Relaxed structures from a DFT study of these cases:
- MoF6 adsorbed on a full inhibitor layer of butylphosphonic acid (bound by BuPO3H2 + OH* → PC4H10O3* + H2O; 5.4 per nm²) on amorphous Al2O3 with 7.2 OH per nm²
- the reaction [C4H9O3P]H* + MoF6 → [C4H9O3P]MoF5* + HF at a full inhibitor layer of butylphosphonic acid (bound by BuPO3H2 + OH* → PC4H10O3* + H2O; 5.4 per nm²) on amorphous Al2O3 with 7.2 OH per nm²
- the reaction O-H* + MoF6 → O-MoF5* + HF at a full inhibitor layer of butylphosphonic acid (bound by BuPO3H2 + OH* → PC4H10O3* + H2O; 5.4 per nm²) on amorphous Al2O3 with 7.2 OH per nm²
- the reaction MoF6 → MoF5* + F* at a full inhibitor layer of butylphosphonic acid (bound by BuPO3H2 + OH* → PC4H10O3* + H2O; 5.4 per nm²) on amorphous Al2O3 with 7.2 OH per nm²
- MoF6 adsorbed on a full inhibitor layer of butylphosphonic acid (bound by BuPO3H2 + OH* → PC4H10O3* + H2O; 5.4 per nm²), less one molecule per cell, on amorphous Al2O3 with 7.2 OH per nm²
- the reaction [C4H9O3P]H* + MoF6 → [C4H9O3P]MoF5* + HF at a full inhibitor layer of butylphosphonic acid (bound by BuPO3H2 + OH* → PC4H10O3* + H2O; 5.4 per nm²), less one molecule per cell, on amorphous Al2O3 with 7.2 OH per nm²
- the reaction O-H* + MoF6 → O-MoF5* + HF at a full inhibitor layer of butylphosphonic acid (bound by BuPO3H2 + OH* → PC4H10O3* + H2O; 5.4 per nm²), less one molecule per cell, on amorphous Al2O3 with 7.2 OH per nm²
- the reaction MoF6 → MoF5* + F* at a full inhibitor layer of butylphosphonic acid (bound by BuPO3H2 + OH* → PC4H10O3* + H2O; 5.4 per nm²), less one molecule per cell, on amorphous Al2O3 with 7.2 OH per nm²

They can include metastable forms and reference structures, such as a clean host or a free molecule. Learned potentials proposed many of the starting structures, and made any amorphous part.

A slab (Al36C24F6H68MoO73P6), relaxed in r2SCAN+rVV10 with the first 52 atoms held:
214
Lattice="10.3634 0 0 -0.0736 10.699 0 0 0 32.5" pbc="T T F"
H 0.559 4.656 6
H 9.607 0.713 6.199
H 5.632 10.403 6.731
O 0.467 5.129 6.829
O 9.748 10.666 6.761
H 9.216 6.821 7.071
O 5.081 10.394 7.52
H 5.85 3.325 7.611
H 1.074 0.032 7.696
O 8.667 6.339 7.703
O 9.895 2.857 7.856
O 7.309 9.059 7.923
O 7.394 1.112 8.008
O 5.21 2.731 8.013
O 2.407 3.369 8.13
Al 9.449 4.684 8.081
Al 1.776 5.05 8.104
O 2.843 6.349 8.106
Al 8.641 10.293 8.097
O 1.708 0.529 8.281
Al 1.059 2.227 8.485
Al 5.694 1.061 8.626
O 7.882 4.029 8.639
O 9.609 8.793 8.656
Al 8.473 2.212 8.85
Al 5.698 9.097 8.78
Al 8.071 7.672 8.858
O 3.776 9.044 9.201
Al 3.864 3.176 9.336
O 0.419 4.942 9.326
O 9.387 0.712 9.424
Al 3.141 7.388 9.432
O 4.031 1.361 9.509
O 6.329 7.542 9.528
Al 2.936 10.63 9.5
O 5.972 10.427 9.972
Al 6.879 4.149 10.114
O 0.801 2.328 10.245
O 5.134 4.168 10.174
Al 10.305 8.272 10.16
O 1.593 7.613 10.329
O 9.011 7.104 10.36
O 7.605 2.534 10.503
O 2.728 4.054 10.619
Al 0.226 0.58 10.739
O 4.096 6.629 10.674
Al 0.954 4.024 10.781
O 1.936 10.629 10.955
O 7.274 5.504 11.122
Al 5.875 6.843 11.183
O 9.971 9.604 11.252
Al 4.009 4.947 11.604
Al 8.901 5.939 11.699
Al 5.875 10.212 11.691
O 10.037 4.529 11.93
Al 8.235 1.935 12.05
Al 1.993 7.284 12.101
O 6.253 8.474 12.155
O 9.889 1.354 12.256
O 4.413 0.152 12.355
O 7.178 0.532 12.51
O 4.606 3.431 12.629
O 2.459 5.626 12.591
O 5.238 5.891 12.643
Al 2.541 10.347 12.647
O 0.304 7.472 12.68
Al 10.08 9.166 12.91
Al 4.162 1.796 13.12
O 2.78 8.556 13.097
O 7.759 3.225 13.208
O 2.479 1.451 13.314
O 8.594 5.999 13.446
O 0.894 10.282 13.471
Al 6.068 3.523 13.708
Al 0.736 1.335 13.799
Al 9.451 4.379 13.829
Al 6.993 8.464 13.794
O 8.714 8.652 13.845
Al 6.889 0.735 14.274
O 5.543 1.861 14.281
Al 2.107 5.358 14.307
Al 4.998 6.096 14.341
O 10.291 2.812 14.357
Al 9.772 7.032 14.413
O 0.411 5.495 14.582
O 6.227 9.827 14.669
O 6.159 7.314 14.82
O 3.349 6.594 14.867
O 5.766 4.648 15.002
O 8.328 1.003 15.133
O 2.774 3.951 15.11
O 0.825 8.125 15.135
Al 2.618 8.256 15.053
O 3.506 9.918 15.299
Al 9.06 2.476 15.622
O 8.564 4.151 15.555
H 2.863 10.593 15.612
O 1.106 0.771 15.692
H 6.58 6.908 15.683
O 8.956 7.256 16.039
H 0.507 8.348 16.021
Al 5.158 9.796 16.057
H 8.908 10.418 16.208
H 8.956 4.613 16.366
P 3.08 3.785 16.613
O 3.186 2.246 16.834
O 6.64 2.711 16.85
Al 6.137 4.471 16.848
O 6.916 6.123 16.818
O 9.563 10.212 16.927
O 5.856 0.384 17.002
P 0.291 0.733 16.971
O 2.615 8.129 16.975
O 9.861 2.042 17.145
O 4.362 4.442 17.07
O 5.058 8.47 17.175
H 0.818 4.1 17.344
P 8.369 6.554 17.269
H 1.807 5.552 17.484
H 3.841 2.098 17.63
C 1.799 4.468 17.639
O 9.165 5.373 17.731
P 6.14 1.639 17.843
P 3.786 8.02 17.969
H 7.87 8.715 18.166
C 1.229 0.414 18.435
H 2.15 0.989 18.355
H 1.421 10.059 18.361
H 8.189 0.704 18.601
O 4.873 2.005 18.609
O 3.961 6.657 18.575
C 8.124 7.741 18.593
O 6.514 4.44 18.674
H 3.707 10.192 18.975
C 7.386 1.269 19.072
C 2.121 4.141 19.101
H 7.233 7.388 19.124
H 10.09 8.463 19.152
H 1.932 3.079 19.286
H 3.187 4.304 19.275
C 3.523 9.173 19.329
H 7.814 2.236 19.354
H 4.775 6.353 19.532
C 9.303 7.819 19.563
H 2.457 9.099 19.55
H 0.042 1.719 19.682
H 9.75 6.827 19.655
C 0.512 0.732 19.752
H 10.066 0.013 19.912
H 5.066 2.907 19.95
H 1.505 6.034 19.87
H 0.283 4.781 20.029
P 6.199 4.715 20.115
C 1.357 4.977 20.115
H 6.772 10.152 20.102
C 6.797 0.529 20.284
H 5.737 0.768 20.387
O 5.477 6.046 20.352
H 5.274 8.48 20.444
H 8.376 5.462 20.596
C 4.283 8.898 20.636
O 5.329 3.531 20.691
H 2.267 1.443 20.768
C 1.467 0.716 20.945
H 8.175 3.759 20.925
C 8.873 8.306 20.941
H 8.57 9.353 20.883
H 1.887 10.443 21.014
C 7.707 4.739 21.07
H 3.281 7.047 21.102
H 4.449 9.856 21.138
H 7.974 7.753 21.238
H 8.563 0.752 21.502
C 1.865 4.698 21.524
C 7.482 0.872 21.601
H 2.947 4.838 21.566
C 3.516 7.993 21.592
H 0.474 8.724 21.746
H 7.309 1.932 21.816
H 1.654 3.669 21.824
H 2.556 8.466 21.822
C 9.951 8.14 21.998
H 10.262 7.095 22.076
H 0.255 1.975 22.241
C 0.774 1.013 22.266
H 1.416 5.36 22.268
H 0.038 0.244 22.508
C 7.524 5.028 22.56
H 7.044 9.665 22.582
F 3.926 2.015 22.727
H 7.353 6.099 22.705
H 5.214 7.227 22.686
C 6.967 0.033 22.762
H 5.894 0.185 22.904
H 6.627 4.527 22.931
C 4.271 7.738 22.887
H 9.637 4.992 22.96
H 9.607 8.466 22.983
H 1.492 1.044 23.087
H 8.814 3.485 23.303
C 8.72 4.574 23.388
H 4.493 8.676 23.404
F 4.333 4.459 23.585
H 3.691 7.111 23.567
H 7.467 0.294 23.697
F 5.973 2.585 24.224
Mo 4.159 2.814 24.354
F 2.353 3.081 24.498
C 8.599 4.972 24.851
H 8.546 6.058 24.957
F 3.993 1.167 25.143
H 7.694 4.551 25.297
H 9.452 4.62 25.433
F 4.391 3.55 26.015

A slab (Al36C24F6H68MoO73P6), relaxed in r2SCAN+rVV10 with the first 52 atoms held:
214
Lattice="10.3634 0 0 -0.0736 10.699 0 0 0 32.5" pbc="T T F"
H 0.559 4.656 6
H 9.607 0.713 6.199
H 5.632 10.403 6.731
O 0.467 5.129 6.829
O 9.748 10.666 6.761
H 9.216 6.821 7.071
O 5.081 10.394 7.52
H 5.85 3.325 7.611
H 1.074 0.032 7.696
O 8.667 6.339 7.703
O 9.895 2.857 7.856
O 7.309 9.059 7.923
O 7.394 1.112 8.008
O 5.21 2.731 8.013
O 2.407 3.369 8.13
Al 9.449 4.684 8.081
Al 1.776 5.05 8.104
O 2.843 6.349 8.106
Al 8.641 10.293 8.097
O 1.708 0.529 8.281
Al 1.059 2.227 8.485
Al 5.694 1.061 8.626
O 7.882 4.029 8.639
O 9.609 8.793 8.656
Al 8.473 2.212 8.85
Al 5.698 9.097 8.78
Al 8.071 7.672 8.858
O 3.776 9.044 9.201
Al 3.864 3.176 9.336
O 0.419 4.942 9.326
O 9.387 0.712 9.424
Al 3.141 7.388 9.432
O 4.031 1.361 9.509
O 6.329 7.542 9.528
Al 2.936 10.63 9.5
O 5.972 10.427 9.972
Al 6.879 4.149 10.114
O 0.801 2.328 10.245
O 5.134 4.168 10.174
Al 10.305 8.272 10.16
O 1.593 7.613 10.329
O 9.011 7.104 10.36
O 7.605 2.534 10.503
O 2.728 4.054 10.619
Al 0.226 0.58 10.739
O 4.096 6.629 10.674
Al 0.954 4.024 10.781
O 1.936 10.629 10.955
O 7.274 5.504 11.122
Al 5.875 6.843 11.183
O 9.971 9.604 11.252
Al 4.009 4.947 11.604
Al 8.901 5.94 11.7
Al 5.876 10.212 11.691
O 10.037 4.53 11.931
Al 8.235 1.935 12.05
Al 1.992 7.284 12.101
O 6.253 8.473 12.153
O 9.89 1.354 12.256
O 4.414 0.152 12.354
O 7.179 0.533 12.509
O 4.607 3.43 12.629
O 2.459 5.627 12.59
O 5.237 5.892 12.643
Al 2.542 10.348 12.647
O 0.304 7.471 12.679
Al 10.081 9.164 12.91
Al 4.163 1.796 13.119
O 2.779 8.556 13.097
O 7.759 3.226 13.208
O 2.48 1.45 13.315
O 8.592 6 13.447
O 0.895 10.281 13.471
Al 6.068 3.524 13.71
Al 0.736 1.335 13.798
Al 9.45 4.379 13.829
Al 6.995 8.46 13.79
O 8.715 8.65 13.847
Al 6.891 0.733 14.274
O 5.545 1.86 14.28
Al 2.105 5.362 14.306
Al 4.994 6.096 14.341
O 10.294 2.813 14.355
Al 9.768 7.033 14.418
O 0.409 5.496 14.584
O 6.227 9.823 14.659
O 6.158 7.313 14.818
O 3.346 6.597 14.868
O 5.76 4.647 15.004
O 8.331 1.002 15.131
O 2.777 3.954 15.104
O 0.821 8.126 15.134
Al 2.615 8.26 15.05
O 3.509 9.92 15.293
Al 9.062 2.476 15.62
O 8.564 4.15 15.551
H 2.87 10.595 15.61
O 1.102 0.768 15.693
H 6.578 6.905 15.681
O 8.951 7.257 16.049
H 0.506 8.352 16.021
Al 5.161 9.788 16.049
H 8.911 10.412 16.219
H 8.952 4.612 16.364
P 3.077 3.782 16.606
O 3.183 2.242 16.819
O 6.639 2.714 16.846
O 6.911 6.119 16.817
Al 6.131 4.47 16.851
O 9.565 10.213 16.94
O 5.883 0.376 16.981
P 0.292 0.735 16.975
O 2.608 8.143 16.97
O 9.861 2.045 17.146
O 4.358 4.435 17.074
O 5.053 8.468 17.172
H 0.815 4.096 17.331
P 8.361 6.549 17.274
H 1.802 5.55 17.467
H 3.841 2.085 17.608
C 1.794 4.466 17.627
O 9.156 5.365 17.731
P 6.149 1.63 17.829
P 3.778 8.023 17.965
H 7.847 8.701 18.189
C 1.236 0.425 18.438
H 2.155 1.003 18.353
H 1.432 10.071 18.366
H 8.197 0.698 18.587
O 4.872 1.976 18.588
O 3.94 6.658 18.567
C 8.109 7.726 18.608
O 6.499 4.445 18.681
H 3.703 10.195 18.968
C 7.4 1.275 19.056
C 2.109 4.149 19.093
H 7.222 7.362 19.14
H 10.086 8.431 19.139
H 7.834 2.244 19.317
H 1.938 3.083 19.276
H 3.168 4.333 19.28
C 3.526 9.177 19.326
H 4.735 6.324 19.546
C 9.296 7.802 19.567
H 2.463 9.1 19.56
H 0.044 1.723 19.689
H 9.73 6.805 19.666
C 0.525 0.741 19.759
H 10.088 0.014 19.926
H 5.039 2.865 19.91
H 1.457 6.028 19.866
H 0.24 4.766 19.969
P 6.153 4.682 20.123
C 1.309 4.967 20.093
H 6.767 10.18 20.115
C 6.823 0.56 20.286
H 5.773 0.826 20.413
O 5.409 6 20.371
H 5.283 8.46 20.416
C 4.306 8.905 20.622
O 5.294 3.478 20.667
H 2.274 1.481 20.773
H 8.246 3.861 20.807
H 8.203 5.608 20.8
C 1.487 0.738 20.948
C 8.901 8.311 20.947
H 8.548 9.341 20.875
H 1.927 10.476 21.008
C 7.641 4.722 21.11
H 3.276 7.081 21.139
H 4.505 9.865 21.107
H 8.042 7.73 21.308
H 8.617 0.703 21.473
C 1.768 4.673 21.515
C 7.549 0.902 21.58
H 2.836 4.884 21.624
C 3.539 8.031 21.608
H 0.513 8.855 21.631
H 7.455 1.977 21.756
H 1.618 3.619 21.761
H 2.593 8.527 21.849
C 10.044 8.223 21.943
H 0.062 7.202 22.01
C 0.796 1.013 22.276
H 0.277 1.974 22.269
H 1.228 5.264 22.258
H 0.06 0.242 22.506
C 7.407 4.71 22.619
H 7.003 9.761 22.636
H 5.256 7.275 22.676
C 6.992 0.143 22.775
H 5.932 0.371 22.914
F 3.823 2.118 22.893
H 6.821 3.825 22.884
H 6.804 5.576 22.909
C 4.316 7.786 22.891
H 9.741 8.54 22.944
H 1.516 1.026 23.095
H 9.33 3.863 23.069
H 9.277 5.611 23.166
C 8.712 4.704 23.405
H 4.549 8.728 23.395
H 3.75 7.164 23.587
H 7.512 0.409 23.697
F 4.388 4.497 23.763
F 2.125 3.407 24.402
Mo 3.884 2.921 24.535
F 5.641 2.43 24.706
C 8.486 4.612 24.907
H 7.963 3.689 25.166
F 3.37 1.337 25.301
H 7.879 5.448 25.263
H 9.429 4.627 25.455
F 3.964 3.691 26.194

A slab (Al36C24F6H68MoO73P6), relaxed in r2SCAN+rVV10 with the first 52 atoms held:
214
Lattice="10.3634 0 0 -0.0736 10.699 0 0 0 32.5" pbc="T T F"
H 0.559 4.656 6
H 9.607 0.713 6.199
H 5.632 10.403 6.731
O 0.467 5.129 6.829
O 9.748 10.666 6.761
H 9.216 6.821 7.071
O 5.081 10.394 7.52
H 5.85 3.325 7.611
H 1.074 0.032 7.696
O 8.667 6.339 7.703
O 9.895 2.857 7.856
O 7.309 9.059 7.923
O 7.394 1.112 8.008
O 5.21 2.731 8.013
O 2.407 3.369 8.13
Al 9.449 4.684 8.081
Al 1.776 5.05 8.104
O 2.843 6.349 8.106
Al 8.641 10.293 8.097
O 1.708 0.529 8.281
Al 1.059 2.227 8.485
Al 5.694 1.061 8.626
O 7.882 4.029 8.639
O 9.609 8.793 8.656
Al 8.473 2.212 8.85
Al 5.698 9.097 8.78
Al 8.071 7.672 8.858
O 3.776 9.044 9.201
Al 3.864 3.176 9.336
O 0.419 4.942 9.326
O 9.387 0.712 9.424
Al 3.141 7.388 9.432
O 4.031 1.361 9.509
O 6.329 7.542 9.528
Al 2.936 10.63 9.5
O 5.972 10.427 9.972
Al 6.879 4.149 10.114
O 0.801 2.328 10.245
O 5.134 4.168 10.174
Al 10.305 8.272 10.16
O 1.593 7.613 10.329
O 9.011 7.104 10.36
O 7.605 2.534 10.503
O 2.728 4.054 10.619
Al 0.226 0.58 10.739
O 4.096 6.629 10.674
Al 0.954 4.024 10.781
O 1.936 10.629 10.955
O 7.274 5.504 11.122
Al 5.875 6.843 11.183
O 9.971 9.604 11.252
Al 4.009 4.947 11.604
Al 8.901 5.94 11.7
Al 5.876 10.212 11.691
O 10.037 4.53 11.93
Al 8.235 1.935 12.05
Al 1.992 7.285 12.101
O 6.255 8.474 12.153
O 9.889 1.354 12.256
O 4.414 0.152 12.354
O 7.179 0.532 12.511
O 4.607 3.43 12.629
O 2.458 5.627 12.589
O 5.237 5.891 12.643
Al 2.542 10.347 12.647
O 0.304 7.472 12.68
Al 10.08 9.165 12.91
Al 4.163 1.796 13.119
O 2.78 8.556 13.098
O 7.759 3.226 13.207
O 2.48 1.45 13.314
O 8.592 6.001 13.447
O 0.894 10.281 13.471
Al 6.068 3.524 13.709
Al 0.736 1.335 13.798
Al 9.45 4.379 13.828
Al 6.994 8.462 13.792
O 8.715 8.65 13.847
Al 6.891 0.734 14.276
O 5.544 1.861 14.28
Al 2.104 5.36 14.304
Al 4.994 6.096 14.34
O 10.294 2.812 14.355
Al 9.769 7.033 14.417
O 0.409 5.496 14.582
O 6.227 9.825 14.665
O 6.155 7.315 14.819
O 3.346 6.595 14.867
O 5.761 4.648 15.002
O 8.329 1.004 15.134
O 2.775 3.95 15.099
O 0.823 8.125 15.138
Al 2.617 8.257 15.055
O 3.508 9.918 15.298
O 8.564 4.15 15.549
Al 9.064 2.476 15.62
H 2.868 10.593 15.612
O 1.105 0.768 15.693
H 6.574 6.908 15.682
O 8.953 7.254 16.048
H 0.508 8.348 16.025
Al 5.161 9.791 16.055
H 8.912 10.414 16.221
H 8.949 4.611 16.363
P 3.073 3.787 16.603
O 3.18 2.249 16.828
O 6.635 2.718 16.849
Al 6.125 4.473 16.85
O 6.908 6.121 16.817
O 9.567 10.215 16.94
O 5.871 0.384 16.989
P 0.296 0.736 16.974
O 2.615 8.134 16.976
O 9.865 2.046 17.145
O 4.353 4.444 17.067
O 5.058 8.473 17.181
H 0.808 4.119 17.322
P 8.359 6.548 17.273
H 1.809 5.564 17.461
H 3.837 2.098 17.62
C 1.791 4.48 17.619
O 9.15 5.363 17.734
P 6.143 1.637 17.836
P 3.785 8.021 17.974
H 7.823 8.695 18.188
H 2.161 1.001 18.347
C 1.24 0.427 18.437
H 1.431 10.072 18.371
H 8.196 0.707 18.587
O 4.871 1.989 18.6
O 3.956 6.659 18.578
C 8.113 7.727 18.605
O 6.488 4.451 18.679
H 3.697 10.195 18.975
C 7.397 1.279 19.06
C 2.104 4.157 19.084
H 10.077 8.49 19.096
H 7.244 7.35 19.157
H 7.829 2.248 19.326
H 1.903 3.098 19.269
H 3.17 4.311 19.264
C 3.524 9.177 19.333
C 9.319 7.83 19.536
H 4.756 6.327 19.568
H 9.788 6.847 19.616
H 2.461 9.095 19.57
H 0.038 1.731 19.672
C 0.532 0.757 19.756
H 1.503 6.056 19.849
H 10.103 0.024 19.939
H 5.062 2.871 19.939
H 0.263 4.817 19.988
P 6.175 4.689 20.127
C 1.338 5 20.09
H 6.769 10.176 20.107
C 6.824 0.556 20.286
H 5.773 0.818 20.417
O 5.428 6.003 20.388
H 5.286 8.468 20.422
C 4.308 8.91 20.629
H 2.273 1.54 20.748
O 5.334 3.481 20.691
H 8.263 5.59 20.698
H 8.263 3.847 20.793
C 1.498 0.789 20.941
C 8.94 8.313 20.929
H 8.532 9.324 20.871
H 1.953 10.536 21.02
C 7.689 4.738 21.072
H 4.505 9.872 21.111
H 3.283 7.086 21.151
H 8.124 7.688 21.313
H 8.622 0.706 21.467
C 1.821 4.71 21.503
C 7.551 0.886 21.582
H 2.897 4.887 21.581
C 3.546 8.036 21.619
H 0.532 8.972 21.56
H 7.441 1.958 21.778
H 1.642 3.666 21.769
H 0.2 7.289 21.93
C 10.115 8.285 21.89
H 2.602 8.531 21.864
H 0.257 2.031 22.225
C 0.803 1.085 22.262
H 1.322 5.33 22.252
H 0.087 0.303 22.518
C 7.506 4.806 22.585
H 7.036 9.72 22.606
H 5.269 7.281 22.679
C 7.013 0.098 22.767
F 3.883 2.072 22.832
H 6.924 5.695 22.849
H 5.952 0.308 22.92
H 6.92 3.944 22.915
C 4.329 7.791 22.899
H 9.825 8.569 22.904
H 9.427 3.949 23.024
H 9.409 5.7 23.019
H 1.522 1.145 23.08
C 8.835 4.82 23.329
H 4.563 8.733 23.403
F 4.471 4.502 23.548
H 3.766 7.168 23.596
H 7.538 0.352 23.69
Mo 4.022 2.965 24.422
F 2.253 3.431 24.353
F 5.792 2.5 24.532
C 8.657 4.822 24.84
H 8.117 3.931 25.169
H 8.086 5.695 25.166
F 3.566 1.419 25.296
H 9.619 4.839 25.355
F 4.174 3.821 26.033

A slab (Al36C24H68O73P6), relaxed in r2SCAN+rVV10 with the first 52 atoms held:
207
Lattice="10.3634 0 0 -0.0736 10.699 0 0 0 32.5" pbc="T T F"
H 0.559 4.656 6
H 9.607 0.713 6.199
H 5.632 10.403 6.731
O 0.467 5.129 6.829
O 9.748 10.666 6.761
H 9.216 6.821 7.071
O 5.081 10.394 7.52
H 5.85 3.325 7.611
H 1.074 0.032 7.696
O 8.667 6.339 7.703
O 9.895 2.857 7.856
O 7.309 9.059 7.923
O 7.394 1.112 8.008
O 5.21 2.731 8.013
O 2.407 3.369 8.13
Al 9.449 4.684 8.081
Al 1.776 5.05 8.104
O 2.843 6.349 8.106
Al 8.641 10.293 8.097
O 1.708 0.529 8.281
Al 1.059 2.227 8.485
Al 5.694 1.061 8.626
O 7.882 4.029 8.639
O 9.609 8.793 8.656
Al 8.473 2.212 8.85
Al 5.698 9.097 8.78
Al 8.071 7.672 8.858
O 3.776 9.044 9.201
Al 3.864 3.176 9.336
O 0.419 4.942 9.326
O 9.387 0.712 9.424
Al 3.141 7.388 9.432
O 4.031 1.361 9.509
O 6.329 7.542 9.528
Al 2.936 10.63 9.5
O 5.972 10.427 9.972
Al 6.879 4.149 10.114
O 0.801 2.328 10.245
O 5.134 4.168 10.174
Al 10.305 8.272 10.16
O 1.593 7.613 10.329
O 9.011 7.104 10.36
O 7.605 2.534 10.503
O 2.728 4.054 10.619
Al 0.226 0.58 10.739
O 4.096 6.629 10.674
Al 0.954 4.024 10.781
O 1.936 10.629 10.955
O 7.274 5.504 11.122
Al 5.875 6.843 11.183
O 9.971 9.604 11.252
Al 4.009 4.947 11.604
Al 8.899 5.939 11.699
Al 5.876 10.214 11.69
O 10.035 4.528 11.93
Al 8.232 1.942 12.051
Al 1.992 7.285 12.101
O 6.255 8.475 12.152
O 9.886 1.355 12.256
O 4.414 0.157 12.354
O 7.178 0.539 12.504
O 4.606 3.438 12.637
O 2.462 5.627 12.588
O 5.24 5.892 12.647
Al 2.544 10.348 12.645
O 0.306 7.472 12.683
Al 10.08 9.163 12.91
Al 4.161 1.802 13.118
O 2.782 8.557 13.096
O 7.746 3.228 13.211
O 2.478 1.453 13.31
O 8.596 6.001 13.447
O 0.895 10.279 13.465
Al 6.058 3.535 13.734
Al 0.735 1.332 13.79
Al 9.454 4.38 13.827
Al 6.995 8.468 13.79
O 8.717 8.651 13.855
Al 6.888 0.746 14.265
O 5.536 1.864 14.287
Al 2.114 5.358 14.304
Al 4.99 6.105 14.343
O 10.303 2.811 14.353
Al 9.77 7.03 14.422
O 0.417 5.494 14.575
O 6.218 9.836 14.643
O 6.165 7.314 14.814
O 3.344 6.605 14.864
O 5.72 4.653 15.036
Al 2.615 8.266 15.049
O 8.323 1.009 15.129
O 2.808 3.962 15.111
O 0.821 8.124 15.143
O 3.487 9.944 15.279
O 8.566 4.141 15.535
Al 9.072 2.473 15.617
H 2.832 10.608 15.592
O 1.1 0.751 15.682
H 6.574 6.92 15.682
H 0.501 8.362 16.025
Al 5.144 9.842 16.023
O 8.951 7.234 16.058
H 8.885 10.418 16.188
H 8.92 4.604 16.365
P 3.031 3.8 16.632
O 6.893 6.126 16.834
O 3.119 2.262 16.871
O 6.609 2.756 16.864
H 0.761 4.202 16.861
Al 6.071 4.498 16.895
O 9.541 10.194 16.902
O 5.873 0.421 16.957
P 0.281 0.703 16.959
O 2.64 8.146 16.968
O 9.864 2.019 17.142
O 5.08 8.529 17.146
O 4.298 4.44 17.153
P 8.354 6.528 17.282
H 1.697 5.575 17.4
C 1.619 4.484 17.47
H 3.8 2.101 17.64
O 9.129 5.325 17.722
P 6.13 1.655 17.832
P 3.826 8.052 17.949
H 7.928 8.68 18.245
H 2.146 0.921 18.329
H 1.417 9.993 18.303
C 1.226 0.346 18.409
O 4.06 6.693 18.53
H 8.189 0.727 18.563
O 4.851 1.974 18.6
C 8.144 7.684 18.64
O 6.479 4.462 18.718
C 1.387 4.047 18.924
C 7.394 1.295 19.047
H 3.703 10.212 18.973
H 1.796 3.044 19.087
H 0.305 3.97 19.057
H 7.241 7.343 19.159
H 10.148 8.291 19.203
H 7.826 2.266 19.309
C 3.544 9.187 19.321
H 2.481 9.09 19.549
H 4.797 6.375 19.559
C 9.324 7.693 19.613
C 0.528 0.636 19.744
H 10.339 1.577 19.669
H 9.714 6.675 19.714
H 1.598 6.008 19.753
H 4.975 2.891 19.892
H 3.039 5.034 19.885
H 10.08 10.554 19.949
C 1.954 4.995 19.97
H 6.757 10.19 20.084
P 6.111 4.685 20.157
C 6.839 0.567 20.279
H 5.799 0.852 20.439
O 5.427 6.034 20.408
H 5.302 8.482 20.415
H 2.274 1.501 20.646
C 4.322 8.921 20.619
O 5.188 3.512 20.656
C 1.521 0.746 20.902
H 8.142 3.764 20.917
H 8.191 5.51 20.876
H 8.548 9.241 20.889
C 8.921 8.219 20.985
H 1.996 10.508 21.019
H 3.32 7.083 21.138
H 4.515 9.882 21.104
C 7.574 4.66 21.183
H 8.661 0.61 21.436
C 1.567 4.595 21.384
H 8.071 7.63 21.353
H 0.48 4.511 21.488
C 7.606 0.861 21.561
C 3.562 8.04 21.604
H 2.005 3.632 21.653
H 0.511 8.831 21.677
H 7.569 1.937 21.752
H 2.606 8.521 21.836
C 10.059 8.176 21.991
H 0.265 2.018 22.131
H 1.919 5.327 22.116
H 0.107 7.167 22.076
C 0.86 1.107 22.225
H 0.198 0.309 22.569
H 6.963 9.742 22.607
C 7.283 4.695 22.683
H 5.303 7.353 22.676
C 7.032 0.124 22.763
H 5.996 0.425 22.94
H 6.593 3.883 22.94
H 6.765 5.627 22.932
C 4.338 7.815 22.892
H 1.607 1.276 23.003
H 9.737 8.497 22.984
H 9.246 5.371 23.246
H 9.052 3.63 23.275
H 4.522 8.759 23.411
C 8.549 4.572 23.523
H 3.797 7.157 23.576
H 7.601 0.337 23.67
C 8.262 4.629 25.016
H 7.571 3.836 25.312
H 7.806 5.583 25.29
H 9.174 4.513 25.604
